Relaxed crystal structures

BaSrPd3P3 (Immm), relaxed in r2SCAN:
{"group": "Immm", "cell": {"a": 4.243, "b": 4.324, "c": 34.766}, "sites": [["Ba", "4i", 0, 0, 0.0746], ["Sr", "4j", 0.5, 0, 0.1789], ["Pd", "2b", 0, 0.5, 0.5], ["Pd", "2d", 0.5, 0, 0.5], ["Pd", "4i", 0, 0, 0.2508], ["Pd", "4i", 0, 0, 0.3878], ["P", "4i", 0, 0, 0.4613], ["P", "4j", 0.5, 0, 0.2873], ["P", "4j", 0.5, 0, 0.3518]]}

BaRu4P3 (P4/mmm), relaxed in r2SCAN:
{"group": "P4/mmm", "cell": {"a": 3.982, "c": 8.865}, "sites": [["Ba", "1a", 0, 0, 0], ["Ru", "4i", 0, 0.5, 0.3446], ["P", "2h", 0.5, 0.5, 0.2182], ["P", "1b", 0, 0, 0.5]]}

Ta3HgP2S2 (P-6m2), relaxed in r2SCAN:
{"group": "P-6m2", "cell": {"a": 3.301, "c": 16.112}, "sites": [["Hg", "1c", "1/3", "2/3", 0], ["S", "2h", "1/3", "2/3", 0.1961], ["Ta", "2g", 0, 0, 0.293], ["P", "2h", "1/3", "2/3", 0.3973], ["Ta", "1b", 0, 0, 0.5]]}

Ta3CdP2S2 (P-6m2), relaxed in r2SCAN:
{"group": "P-6m2", "cell": {"a": 3.298, "c": 15.513}, "sites": [["Cd", "1c", "1/3", "2/3", 0], ["S", "2h", "1/3", "2/3", 0.1845], ["Ta", "2g", 0, 0, 0.2855], ["P", "2h", "1/3", "2/3", 0.3932], ["Ta", "1b", 0, 0, 0.5]]}

TaNb2CdP2S2 (P-6m2), relaxed in r2SCAN:
{"group": "P-6m2", "cell": {"a": 3.316, "c": 15.37}, "sites": [["Cd", "1c", "1/3", "2/3", 0], ["S", "2h", "1/3", "2/3", 0.1818], ["Nb", "2g", 0, 0, 0.2834], ["P", "2h", "1/3", "2/3", 0.3926], ["Ta", "1b", 0, 0, 0.5]]}

Ta3CdP2S2 (P63/mmc), relaxed in r2SCAN:
{"group": "P6_3/mmc", "cell": {"a": 3.298, "c": 31.035}, "sites": [["Cd", "2a", 0, 0, 0], ["S", "4e", 0, 0, 0.0923], ["Ta", "4f", "1/3", "2/3", 0.1428], ["P", "4e", 0, 0, 0.1966], ["Ta", "2c", "1/3", "2/3", 0.25]]}

Ta2VCdP2S2 (R-3m), relaxed in r2SCAN:
{"group": "R-3m", "cell": {"a": 3.306, "c": 45.445}, "sites": [["Cd", "3a", 0, 0, 0], ["S", "6c", 0, 0, 0.0627], ["P", "6c", 0, 0, 0.1333], ["Ta", "6c", 0, 0, 0.4306], ["V", "3b", 0, 0, 0.5]]}

Ta2VCdP2S2 (R-3m), no spin, relaxed in r2SCAN:
{"group": "R-3m", "cell": {"a": 3.262, "c": 45.988}, "sites": [["Cd", "3a", 0, 0, 0], ["S", "6c", 0, 0, 0.063], ["P", "6c", 0, 0, 0.1342], ["Ta", "6c", 0, 0, 0.4308], ["V", "3b", 0, 0, 0.5]]}

Ta3CdP2S2 (R-3m), relaxed in r2SCAN:
{"group": "R-3m", "cell": {"a": 3.297, "c": 46.542}, "sites": [["Cd", "3a", 0, 0, 0], ["S", "6c", 0, 0, 0.0614], ["P", "6c", 0, 0, 0.1309], ["Ta", "6c", 0, 0, 0.4285], ["Ta", "3b", 0, 0, 0.5]]}

Ta2NbCdP2S2 (Pmn21), relaxed in r2SCAN:
{"group": "Pmn2_1", "cell": {"a": 3.309, "b": 15.432, "c": 5.728}, "sites": [["Cd", "2a", 0, 0.9997, 0.3333], ["S", "2a", 0, 0.1832, 0.3348], ["S", "2a", 0, 0.8171, 0.332], ["Nb", "2a", 0, 0.2847, -0.0008], ["Ta", "2a", 0, 0.7159, 0.001], ["P", "2a", 0, 0.3928, 0.3342], ["P", "2a", 0, 0.607, 0.3327], ["Ta", "2a", 0, 0.4999, 0.0001]]}

Ta2WAgP2S2 (P-6m2), relaxed in PBEsol:
{"group": "P-6m2", "cell": {"a": 3.272, "c": 14.3}, "sites": [["Ag", "1c", "1/3", "2/3", 0], ["S", "2h", "1/3", "2/3", 0.1665], ["Ta", "2g", 0, 0, 0.2757], ["P", "2h", "1/3", "2/3", 0.3909], ["W", "1b", 0, 0, 0.5]]}

Ta7Nb2Cd3P6S6 (P-62m), relaxed in PBEsol:
{"group": "P-62m", "cell": {"a": 5.662, "c": 15.31}, "sites": [["Cd", "3f", 0.3297, 0, 0], ["S", "6i", 0.3346, 0, 0.1806], ["Nb", "2e", 0, 0, 0.283], ["Ta", "4h", "1/3", "2/3", 0.2825], ["P", "6i", 0.3335, 0, 0.3919], ["Ta", "1b", 0, 0, 0.5], ["Ta", "2d", "1/3", "2/3", 0.5]]}

Ta5Nb4Cd3P6S6 (P-62m), relaxed in r2SCAN:
{"group": "P-62m", "cell": {"a": 5.778, "c": 15.094}, "sites": [["Cd", "3f", 0.4449, 0, 0], ["S", "6i", 0.3305, 0, 0.1779], ["Ta", "2e", 0, 0, 0.281], ["Nb", "4h", "1/3", "2/3", 0.2812], ["P", "6i", 0.3328, 0, 0.3911], ["Ta", "1b", 0, 0, 0.5], ["Ta", "2d", "1/3", "2/3", 0.5]]}

Ta3CdP2S2 (P-62m), relaxed in r2SCAN:
{"group": "P-62m", "cell": {"a": 5.753, "c": 15.201}, "sites": [["Cd", "3f", 0.4475, 0, 0], ["S", "6i", 0.3327, 0, 0.1797], ["Ta", "2e", 0, 0, 0.2826], ["Ta", "4h", "1/3", "2/3", 0.2824], ["P", "6i", 0.3334, 0, 0.3915], ["Ta", "1b", 0, 0, 0.5], ["Ta", "2d", "1/3", "2/3", 0.5]]}

Ta3CdP2S2 (P-3m1), relaxed in r2SCAN:
{"group": "P-3m1", "cell": {"a": 3.304, "c": 30.74}, "sites": [["Cd", "2d", "1/3", "2/3", 0.0408], ["S", "2d", "1/3", "2/3", 0.1303], ["Ta", "2c", 0, 0, 0.1813], ["P", "2d", "1/3", "2/3", 0.2354], ["Ta", "2c", 0, 0, 0.2893], ["P", "2d", "1/3", "2/3", 0.343], ["Ta", "2c", 0, 0, 0.3982], ["S", "2d", "1/3", "2/3", 0.4486]]}

Ta3CdP2S2 (P-62m), relaxed in r2SCAN:
{"group": "P-62m", "cell": {"a": 5.742, "c": 15.312}, "sites": [["Cd", "3f", 0.4366, 0, 0], ["S", "6i", 0.3323, 0, 0.1814], ["Ta", "6i", 0.666, 0, 0.2836], ["P", "6i", 0.333, 0, 0.3922], ["Ta", "3g", 0.6665, 0, 0.5]]}
